Relaxed crystal structures

LuB3O6 (R3), relaxed in PBE:
{"group": "R3", "cell": {"a": 6.794, "c": 6.136}, "sites": [["Lu", "3a", 0, 0, 0.03], ["B", "9b", 0.3731, 0.8925, 0.1409], ["O", "9b", 0.404, 0.1098, 1.048], ["O", "9b", 0.5498, 0.8442, 0.0666]]}

LuB3O6 (P21), relaxed in PBE:
{"group": "P2_1", "cell": {"a": 4.508, "b": 4.199, "c": 9.244, "beta": 97.57}, "sites": [["Lu", "2a", 0.5093, 0.98, 0.8361], ["B", "2a", 0.9522, -0.0453, 0.0761], ["B", "2a", 0.1244, -0.0298, 0.3505], ["B", "2a", 0.6731, -0.0096, 0.5031], ["O", "2a", 0.0161, 0.1007, 0.9359], ["O", "2a", 0.6351, 0.0031, 0.0829], ["O", "2a", 0.1558, 0.0741, 0.2014], ["O", "2a", 0.8255, 0.0429, 0.3794], ["O", "2a", 0.3602, 0.1375, 0.4619], ["O", "2a", 0.786, 0.1341, 0.6415]]}

LuB3O6 (Cc), relaxed in PBE:
{"group": "Cc", "cell": {"a": 8.601, "b": 4.518, "c": 8.898, "beta": 103.64}, "sites": [["Lu", "4a", 0.021, 0.5834, 0.993], ["B", "4a", 0.1206, 0.892, 0.3394], ["B", "4a", 0.2461, 0.958, 0.6351], ["B", "4a", 0.3206, 0.4561, 0.7719], ["O", "4a", 0.098, -0.0163, 0.1789], ["O", "4a", 0.1761, 0.5836, 0.3406], ["O", "4a", 0.2346, 0.0543, 0.4695], ["O", "4a", 0.276, 0.6387, 0.6366], ["O", "4a", 0.3721, 0.1453, 0.7349], ["O", "4a", 0.4635, 0.5755, 0.8851]]}

LuCo4B4 (P42/nmc), relaxed in PBE:
{"group": "P4_2/nmc", "origin": 1, "cell": {"a": 4.98, "c": 6.924}, "sites": [["Lu", "2b", 0, 0, 0.5], ["Co", "8g", 0, 0.2467, 0.137], ["B", "8g", 0, 0.3242, 0.8411]]}

LuTa2B6 (P6/mmm), relaxed in PBE:
{"group": "P6/mmm", "cell": {"a": 3.127, "c": 10.328}, "sites": [["Lu", "1a", 0, 0, 0], ["Ta", "2e", 0, 0, 0.3434], ["B", "4h", "1/3", "2/3", 0.18], ["B", "2d", "1/3", "2/3", 0.5]]}

LuB3O6 (Cc), relaxed in PBE:
{"group": "Cc", "cell": {"a": 4.594, "b": 18.336, "c": 4.353, "beta": 95.58}, "sites": [["Lu", "4a", 0, 0.9169, 0], ["B", "4a", 0.5018, 0.036, 0.0552], ["B", "4a", 0.4502, 0.1748, 0.1046], ["B", "4a", 0.8478, 0.2567, 0.0883], ["O", "4a", 0.3797, 0.9741, 0.2339], ["O", "4a", -0.1817, 0.0374, 0.0625], ["O", "4a", 0.38, 0.1016, 0.2007], ["O", "4a", -0.2269, 0.1857, 0.1796], ["O", "4a", 0.3102, 0.2322, 0.2717], ["O", "4a", -0.1512, 0.3191, 0.2704]]}

LaB3O6 (Cc), no spin, relaxed in PBE:
{"group": "Cc", "cell": {"a": 4.742, "b": 18.692, "c": 4.387, "beta": 93.64}, "sites": [["La", "4a", 0, 0.9105, 0], ["B", "4a", 0.5369, 0.0367, -0.0044], ["B", "4a", 0.4865, 0.1748, 0.0254], ["B", "4a", 0.873, 0.2573, 0.0037], ["O", "4a", 0.4303, 0.975, 0.1748], ["O", "4a", -0.1546, 0.0406, 0.0119], ["O", "4a", 0.4104, 0.1033, 0.1175], ["O", "4a", -0.2011, 0.1875, 0.0869], ["O", "4a", 0.3481, 0.2309, 0.1933], ["O", "4a", -0.1015, 0.3168, 0.1928]]}

LuB2C (Pbam), relaxed in PBE:
{"group": "Pbam", "cell": {"a": 6.781, "b": 6.684, "c": 3.582}, "sites": [["Lu", "4g", 0.3075, 0.8111, 0], ["B", "4h", 0.093, 0.5959, 0.5], ["B", "4h", 0.0329, 0.8468, 0.5], ["C", "4h", 0.3219, 0.5407, 0.5]]}

LuB3O6 (P63), relaxed in PBE:
{"group": "P6_3", "cell": {"a": 7.173, "c": 4.076}, "sites": [["Lu", "2b", "1/3", "2/3", 0.42], ["B", "6c", 0.0636, 0.2377, 0.1349], ["O", "6c", 0.2139, 0.1542, 0.0044], ["O", "6c", 0.1146, 0.4411, 0.0495]]}
